Relaxed structures: Pnma PtSi(101) on P6/mmm YCu5(10-10)

4 cells of PtSi(101) on 6 of YCu5(10-10), with [10-1] along [0001]; the film is strained by +3.9% and −1.8% in the plane and −1.2% along its normal. The learned potential PET-MAD placed the film on the substrate, for up to three pairs of terminations. DFT then relaxed up to 6 Å on each side of the interface, with the rest of the substrate held and the rest of the film rigid, and the same atoms of each slab alone.

The interface (90 Cu, 48 Pt, 48 Si and 18 Y atoms), relaxed in r2SCAN+rVV10:
204
Lattice="8.0203 0 0 0 14.9846 0 0 0 38.4" pbc="T T F"
Cu 4.005 0 7.257
Cu 8.015 0 7.257
Cu 4.005 4.995 7.257
Cu 8.015 4.995 7.257
Cu 4.005 9.989 7.257
Cu 8.015 9.989 7.257
Cu 2.001 1.204 7.947
Cu 6.011 1.204 7.947
Cu 2.001 3.793 7.947
Cu 6.011 3.793 7.947
Cu 2.001 6.199 7.947
Cu 6.011 6.199 7.947
Cu 2.001 8.787 7.947
Cu 6.011 8.787 7.947
Cu 2.001 11.194 7.947
Cu 6.011 11.194 7.947
Cu 2.001 13.782 7.947
Cu 6.011 13.782 7.947
Cu 4.006 2.498 8.432
Cu 8.016 2.498 8.432
Cu 4.006 7.493 8.432
Cu 8.016 7.493 8.432
Cu 4.006 12.488 8.432
Cu 8.016 12.488 8.432
Y 4.003 0.002 9.976
Y 8.013 0.002 9.976
Cu 2.003 2.499 10.008
Cu 6.013 2.499 10.008
Y 4.003 4.997 9.976
Y 8.013 4.997 9.976
Cu 2.003 7.494 10.008
Cu 6.013 7.494 10.008
Y 4.003 9.992 9.976
Y 8.013 9.992 9.976
Cu 2.003 12.489 10.008
Cu 6.013 12.489 10.008
Cu 0 2.498 11.446
Cu 4.01 2.498 11.446
Cu 0 7.493 11.446
Cu 4.01 7.493 11.446
Cu 0 12.488 11.446
Cu 4.01 12.488 11.446
Cu 2.005 1.249 12.139
Cu 6.015 1.249 12.139
Cu 2.005 3.746 12.139
Cu 6.015 3.746 12.139
Cu 2.005 6.244 12.139
Cu 6.015 6.244 12.139
Cu 2.005 8.741 12.139
Cu 6.015 8.741 12.139
Cu 2.005 11.238 12.139
Cu 6.015 11.238 12.139
Cu 2.005 13.736 12.139
Cu 6.015 13.736 12.139
Cu 0 0 12.86
Cu 4.01 0 12.86
Cu 0 4.995 12.86
Cu 4.01 4.995 12.86
Cu 0 9.99 12.86
Cu 4.01 9.99 12.86
Cu 1.994 0.022 14.302
Y 0.026 2.494 14.299
Y 3.991 2.496 14.277
Cu 1.987 4.978 14.303
Cu 6.028 5.01 14.301
Y 4.012 7.494 14.269
Y 8.012 7.495 14.288
Cu 1.997 9.977 14.282
Cu 6.025 9.993 14.312
Y 4.03 12.487 14.262
Y 8.004 12.482 14.282
Cu 6.023 14.962 14.304
Cu 4.012 0.002 15.71
Cu 4.011 4.993 15.657
Cu 4.016 9.984 15.717
Cu 8.007 4.997 15.754
Cu 8.016 9.989 15.776
Cu 8.012 14.973 15.762
Cu 6.012 1.213 16.433
Cu 6.001 3.749 16.435
Cu 2.007 6.243 16.428
Cu 1.993 8.742 16.443
Cu 2.002 11.213 16.384
Cu 2.005 13.733 16.389
Cu 1.988 1.238 16.549
Cu 1.997 3.751 16.531
Cu 6.013 6.271 16.492
Cu 6.028 8.767 16.477
Cu 6.027 11.223 16.515
Cu 6.021 13.71 16.523
Cu 4.029 12.428 17.049
Cu 3.984 2.449 17.1
Cu 8.013 7.507 17.134
Cu 4.012 7.58 17.081
Cu 8.01 12.457 17.113
Cu 8.014 2.488 17.15
Cu 1.995 12.487 18.419
Cu 5.987 2.448 18.48
Y 4.067 5.088 18.458
Cu 2.018 7.391 18.549
Cu 5.998 7.651 18.646
Y 3.911 10.081 18.647
Y 3.975 14.759 18.577
Y 7.993 4.997 18.685
Cu 6.043 12.374 18.748
Y 0.099 14.957 18.715
Cu 2.025 2.607 18.782
Y 0.235 9.972 18.804
Pt 6.004 10.243 20.69
Pt 2.016 0.939 20.791
Pt 1.978 4.65 20.759
Pt 5.991 6.343 20.797
Pt 2.031 8.403 20.789
Pt 1.983 12.161 20.815
Si 4.443 12.232 20.757
Si 7.54 12.247 20.811
Pt 5.998 14.175 20.754
Pt 5.995 2.929 20.858
Si 4.47 8.249 20.851
Si 4.44 1.099 21.021
Si 4.362 4.609 21.138
Si 7.61 8.337 21.323
Si 7.662 0.953 21.5
Si 7.706 4.663 21.594
Si 1.661 10.28 22.211
Si 1.664 14.038 22.235
Si 1.715 2.8 22.267
Si 1.704 6.531 22.251
Si 5.008 10.279 22.923
Si 4.969 6.538 23.026
Si 4.987 14.018 22.971
Si 4.977 2.789 23.084
Pt 7.407 2.782 23.234
Pt 7.389 6.562 23.212
Pt 3.432 8.423 23.22
Pt 7.407 10.175 23.195
Pt 3.447 12.139 23.203
Pt 7.394 14.093 23.223
Pt 3.407 0.901 23.257
Pt 3.361 4.657 23.293
Pt 1.693 2.775 24.743
Pt 1.693 6.557 24.725
Pt 1.705 10.293 24.705
Pt 1.704 14.001 24.715
Pt 5.728 0.944 24.806
Pt 5.747 4.669 24.796
Pt 5.716 8.396 24.799
Si 0.105 12.139 24.811
Pt 5.738 12.163 24.772
Si 0.12 0.889 24.889
Si 0.127 4.675 24.902
Si 0.111 8.43 24.864
Si 3.36 0.9 25.62
Si 3.36 4.647 25.62
Si 3.36 8.393 25.62
Si 3.36 12.139 25.62
Si 5.444 2.796 26.327
Si 5.444 6.542 26.327
Si 5.444 10.288 26.327
Si 5.444 14.034 26.327
Si 0.696 2.785 27.076
Si 0.696 6.531 27.076
Si 0.696 10.277 27.076
Si 0.696 14.023 27.076
Pt 7.134 0.914 27.218
Pt 3.1 2.778 27.162
Pt 7.134 4.661 27.218
Pt 3.1 6.524 27.162
Pt 7.134 8.407 27.218
Pt 3.1 10.27 27.162
Pt 7.134 12.153 27.218
Pt 3.1 14.017 27.162
Pt 1.49 0.911 28.714
Pt 5.434 2.785 28.698
Pt 1.49 4.658 28.714
Pt 5.434 6.531 28.698
Pt 1.49 8.404 28.714
Pt 5.434 10.277 28.698
Pt 1.49 12.15 28.714
Pt 5.434 14.023 28.698
Si 3.926 0.911 28.945
Si 3.926 4.658 28.945
Si 3.926 8.404 28.945
Si 3.926 12.15 28.945
Si 7.232 0.91 29.68
Si 7.232 4.656 29.68
Si 7.232 8.402 29.68
Si 7.232 12.148 29.68
Si 1.336 2.783 30.5
Si 1.336 6.529 30.5
Si 1.336 10.275 30.5
Si 1.336 14.021 30.5
Pt 3.045 0.909 31.09
Pt 6.994 2.782 31.051
Pt 3.045 4.656 31.09
Pt 6.994 6.528 31.051
Pt 3.045 8.402 31.09
Pt 6.994 10.274 31.051
Pt 3.045 12.148 31.09
Pt 6.994 14.02 31.051
Si 4.564 2.784 31.202
Si 4.564 6.531 31.202
Si 4.564 10.277 31.202
Si 4.564 14.023 31.202

The strained slab of Pnma PtSi(101) alone (48 Pt and 48 Si atoms), relaxed in r2SCAN+rVV10:
96
Lattice="8.0203 0 0 0 14.9846 0 0 0 24" pbc="T T F"
Si 4.314 0.688 6.708
Si 4.314 4.435 6.708
Si 4.313 8.181 6.707
Si 4.313 11.927 6.707
Pt 5.764 2.519 6.823
Pt 5.763 6.266 6.823
Pt 5.763 10.011 6.823
Pt 5.764 13.757 6.823
Pt 1.919 0.871 6.974
Pt 1.919 4.618 6.975
Pt 1.919 8.364 6.974
Pt 1.919 12.11 6.974
Si 7.588 0.96 7.537
Si 7.589 4.706 7.537
Si 7.588 8.452 7.538
Si 7.588 12.198 7.538
Si 1.611 2.747 8.317
Si 1.611 6.494 8.317
Si 1.611 10.239 8.317
Si 1.611 13.985 8.317
Si 4.962 2.759 8.996
Si 4.962 6.505 8.996
Si 4.962 10.251 8.996
Si 4.962 13.997 8.996
Pt 3.481 0.878 9.284
Pt 7.343 2.891 9.256
Pt 3.48 4.624 9.284
Pt 7.343 6.637 9.256
Pt 3.48 8.37 9.284
Pt 7.343 10.383 9.256
Pt 3.48 12.116 9.284
Pt 7.343 14.13 9.256
Pt 5.774 0.973 10.846
Pt 1.735 2.737 10.763
Pt 5.774 4.719 10.846
Pt 1.735 6.483 10.763
Pt 5.774 8.465 10.846
Pt 1.735 10.229 10.763
Pt 5.774 12.211 10.846
Pt 1.735 13.976 10.763
Si 0.158 0.892 10.922
Si 0.158 4.638 10.922
Si 0.158 8.385 10.922
Si 0.158 12.131 10.922
Si 3.398 0.92 11.649
Si 3.398 4.667 11.649
Si 3.398 8.413 11.649
Si 3.398 12.159 11.649
Si 5.482 2.816 12.355
Si 5.482 6.562 12.355
Si 5.482 10.308 12.355
Si 5.482 14.054 12.355
Si 0.734 2.805 13.104
Si 0.734 6.551 13.104
Si 0.734 10.297 13.104
Si 0.734 14.043 13.104
Pt 7.172 0.934 13.246
Pt 3.138 2.798 13.191
Pt 7.172 4.681 13.246
Pt 3.138 6.544 13.191
Pt 7.172 8.427 13.246
Pt 3.138 10.29 13.191
Pt 7.172 12.173 13.246
Pt 3.138 14.037 13.191
Pt 1.528 0.931 14.742
Pt 5.472 2.805 14.727
Pt 1.528 4.678 14.742
Pt 5.472 6.551 14.727
Pt 1.528 8.424 14.742
Pt 5.472 10.297 14.727
Pt 1.528 12.17 14.742
Pt 5.472 14.043 14.727
Si 3.964 0.931 14.973
Si 3.964 4.678 14.973
Si 3.964 8.424 14.973
Si 3.964 12.17 14.973
Si 7.27 0.929 15.708
Si 7.27 4.676 15.708
Si 7.27 8.422 15.708
Si 7.27 12.168 15.708
Si 1.374 2.803 16.528
Si 1.374 6.549 16.528
Si 1.374 10.295 16.528
Si 1.374 14.041 16.528
Pt 3.083 0.929 17.118
Pt 7.032 2.802 17.079
Pt 3.083 4.676 17.118
Pt 7.032 6.548 17.079
Pt 3.083 8.422 17.118
Pt 7.032 10.294 17.079
Pt 3.083 12.168 17.118
Pt 7.032 14.04 17.079
Si 4.602 2.804 17.23
Si 4.602 6.551 17.23
Si 4.602 10.297 17.23
Si 4.602 14.043 17.23

The interface (90 Cu, 48 Pt, 48 Si and 18 Y atoms), relaxed in r2SCAN+rVV10:
204
Lattice="8.0203 0 0 0 14.9846 0 0 0 38.4" pbc="T T F"
Cu 2.001 -0.001 7.534
Cu 6.011 -0.001 7.534
Y 4.008 2.497 7.549
Y 8.018 2.497 7.549
Cu 2.001 4.994 7.534
Cu 6.011 4.994 7.534
Y 4.008 7.491 7.549
Y 8.018 7.491 7.549
Cu 2.001 9.989 7.534
Cu 6.011 9.989 7.534
Y 4.008 12.486 7.549
Y 8.018 12.486 7.549
Cu 4.006 0 8.922
Cu 8.016 0 8.922
Cu 4.006 4.995 8.922
Cu 8.016 4.995 8.922
Cu 4.006 9.99 8.922
Cu 8.016 9.99 8.922
Cu 2.002 1.255 9.622
Cu 6.013 1.255 9.622
Cu 2.003 3.736 9.622
Cu 6.013 3.736 9.622
Cu 2.002 6.25 9.622
Cu 6.013 6.25 9.622
Cu 2.003 8.731 9.622
Cu 6.013 8.731 9.622
Cu 2.002 11.245 9.622
Cu 6.013 11.245 9.622
Cu 2.003 13.726 9.622
Cu 6.013 13.726 9.622
Cu 4.008 2.498 10.348
Cu 8.018 2.498 10.348
Cu 4.008 7.493 10.348
Cu 8.018 7.493 10.348
Cu 4.008 12.488 10.348
Cu 8.018 12.488 10.348
Y 0.001 0.003 11.776
Y 4.011 0.003 11.776
Cu 2.004 2.496 11.776
Cu 6.014 2.496 11.776
Y 0.001 4.998 11.776
Y 4.011 4.998 11.776
Cu 2.004 7.491 11.776
Cu 6.014 7.491 11.776
Y 0.001 9.992 11.776
Y 4.011 9.992 11.776
Cu 2.004 12.486 11.776
Cu 6.014 12.486 11.776
Cu 0 2.497 13.192
Cu 4.01 2.497 13.192
Cu 0 7.492 13.192
Cu 4.01 7.492 13.192
Cu 0 12.487 13.192
Cu 4.01 12.487 13.192
Cu 2.005 1.249 13.913
Cu 6.015 1.249 13.913
Cu 2.005 3.746 13.913
Cu 6.015 3.746 13.913
Cu 2.005 6.244 13.913
Cu 6.015 6.244 13.913
Cu 2.005 8.741 13.913
Cu 6.015 8.741 13.913
Cu 2.005 11.238 13.913
Cu 6.015 11.238 13.913
Cu 2.005 13.736 13.913
Cu 6.015 13.736 13.913
Cu 4.018 0 14.592
Cu 8.016 0 14.61
Cu 0.005 4.967 14.617
Cu 4.003 5.003 14.612
Cu 0.004 10.015 14.615
Cu 4.004 9.98 14.614
Y 7.997 7.491 15.927
Cu 2.017 14.98 16.041
Cu 6.03 0.003 16.051
Y 0.037 2.504 16.102
Y 4.009 2.489 16.098
Cu 2.025 4.894 16.102
Cu 5.992 5.041 16.067
Y 4.02 7.49 16.117
Cu 5.995 9.938 16.068
Cu 2.023 10.094 16.098
Y 0.04 12.479 16.098
Y 4.011 12.495 16.096
Cu 0.017 5.057 17.584
Cu 0.019 9.93 17.589
Cu 4.015 4.98 17.721
Cu 4.016 10.008 17.709
Cu 0.052 14.981 17.674
Cu 4.058 14.982 17.721
Cu 2.104 1.333 18.044
Cu 6.12 3.683 18.013
Cu 2.042 8.682 18.044
Cu 6.121 11.304 18.006
Cu 6.034 1.271 18.122
Cu 2.031 6.298 18.063
Cu 2.102 13.643 18.051
Cu 6.04 13.711 18.109
Cu 5.986 6.214 18.27
Cu 5.978 8.785 18.295
Cu 1.999 3.765 18.402
Cu 2.006 11.208 18.407
Cu 8.017 7.513 18.614
Cu 4.224 2.597 19.021
Cu 3.977 7.482 19.044
Cu 4.236 12.391 19.022
Cu 8.018 2.19 19.083
Cu 8.011 12.765 19.084
Si 0.776 14.961 20.071
Pt 6.399 14.962 20.439
Pt 2.281 1.832 20.515
Pt 6.311 3.685 20.514
Pt 2.334 5.582 20.497
Pt 6.309 7.471 20.542
Pt 2.326 9.34 20.492
Pt 6.305 11.254 20.509
Pt 2.275 13.088 20.515
Si 0.737 3.821 20.578
Si 0.729 11.106 20.569
Si 0.805 7.454 20.698
Si 3.958 14.956 20.909
Si 3.955 3.745 21.15
Si 3.946 11.19 21.133
Si 3.999 7.473 21.335
Si 6.044 1.792 21.944
Si 6.043 13.144 21.942
Si 6.026 5.566 21.951
Si 6.023 9.374 21.951
Si 1.283 1.797 22.678
Si 1.309 5.571 22.694
Si 1.306 9.343 22.689
Si 1.281 13.114 22.681
Pt 3.725 1.871 22.872
Pt 7.77 3.705 22.916
Pt 3.715 5.606 22.939
Pt 7.771 7.449 22.927
Pt 3.711 9.354 22.935
Pt 7.765 11.195 22.915
Pt 3.725 13.091 22.866
Pt 7.733 14.944 22.934
Pt 6.04 1.844 24.406
Pt 6.065 5.577 24.41
Pt 6.064 9.333 24.409
Pt 6.038 13.069 24.405
Pt 2.063 3.735 24.472
Pt 2.071 7.484 24.479
Pt 2.062 11.234 24.468
Pt 2.065 14.976 24.455
Si 4.464 14.954 24.544
Si 4.468 3.704 24.569
Si 4.482 7.462 24.589
Si 4.467 11.22 24.569
Si 7.713 3.711 25.299
Si 7.713 7.457 25.299
Si 7.713 11.203 25.299
Si 7.713 14.95 25.299
Si 1.777 1.86 26.006
Si 1.777 5.606 26.006
Si 1.777 9.353 26.006
Si 1.777 13.099 26.006
Si 5.05 1.849 26.755
Pt 7.454 1.843 26.841
Si 5.05 5.595 26.755
Pt 7.454 5.589 26.841
Si 5.05 9.341 26.755
Pt 7.454 9.335 26.841
Si 5.05 13.088 26.755
Pt 7.454 13.081 26.841
Pt 3.467 3.725 26.897
Pt 3.467 7.471 26.897
Pt 3.467 11.217 26.897
Pt 3.467 14.963 26.897
Pt 1.767 1.849 28.377
Pt 5.843 3.722 28.392
Pt 1.767 5.596 28.377
Pt 5.843 7.468 28.392
Pt 1.767 9.342 28.377
Pt 5.843 11.214 28.392
Pt 1.767 13.088 28.377
Pt 5.843 14.96 28.392
Si 0.259 3.722 28.624
Si 0.259 7.468 28.624
Si 0.259 11.214 28.624
Si 0.259 14.96 28.624
Si 3.565 3.72 29.358
Si 3.565 7.466 29.358
Si 3.565 11.213 29.358
Si 3.565 14.959 29.358
Si 5.69 1.847 30.179
Si 5.69 5.593 30.179
Si 5.69 9.339 30.179
Si 5.69 13.085 30.179
Pt 3.328 1.846 30.729
Pt 3.328 5.592 30.729
Pt 3.328 9.338 30.729
Pt 3.328 13.085 30.729
Pt 7.398 3.72 30.769
Pt 7.398 7.466 30.769
Pt 7.398 11.212 30.769
Pt 7.398 14.959 30.769
Si 0.897 1.849 30.881
Si 0.897 5.595 30.881
Si 0.897 9.341 30.881
Si 0.897 13.087 30.881
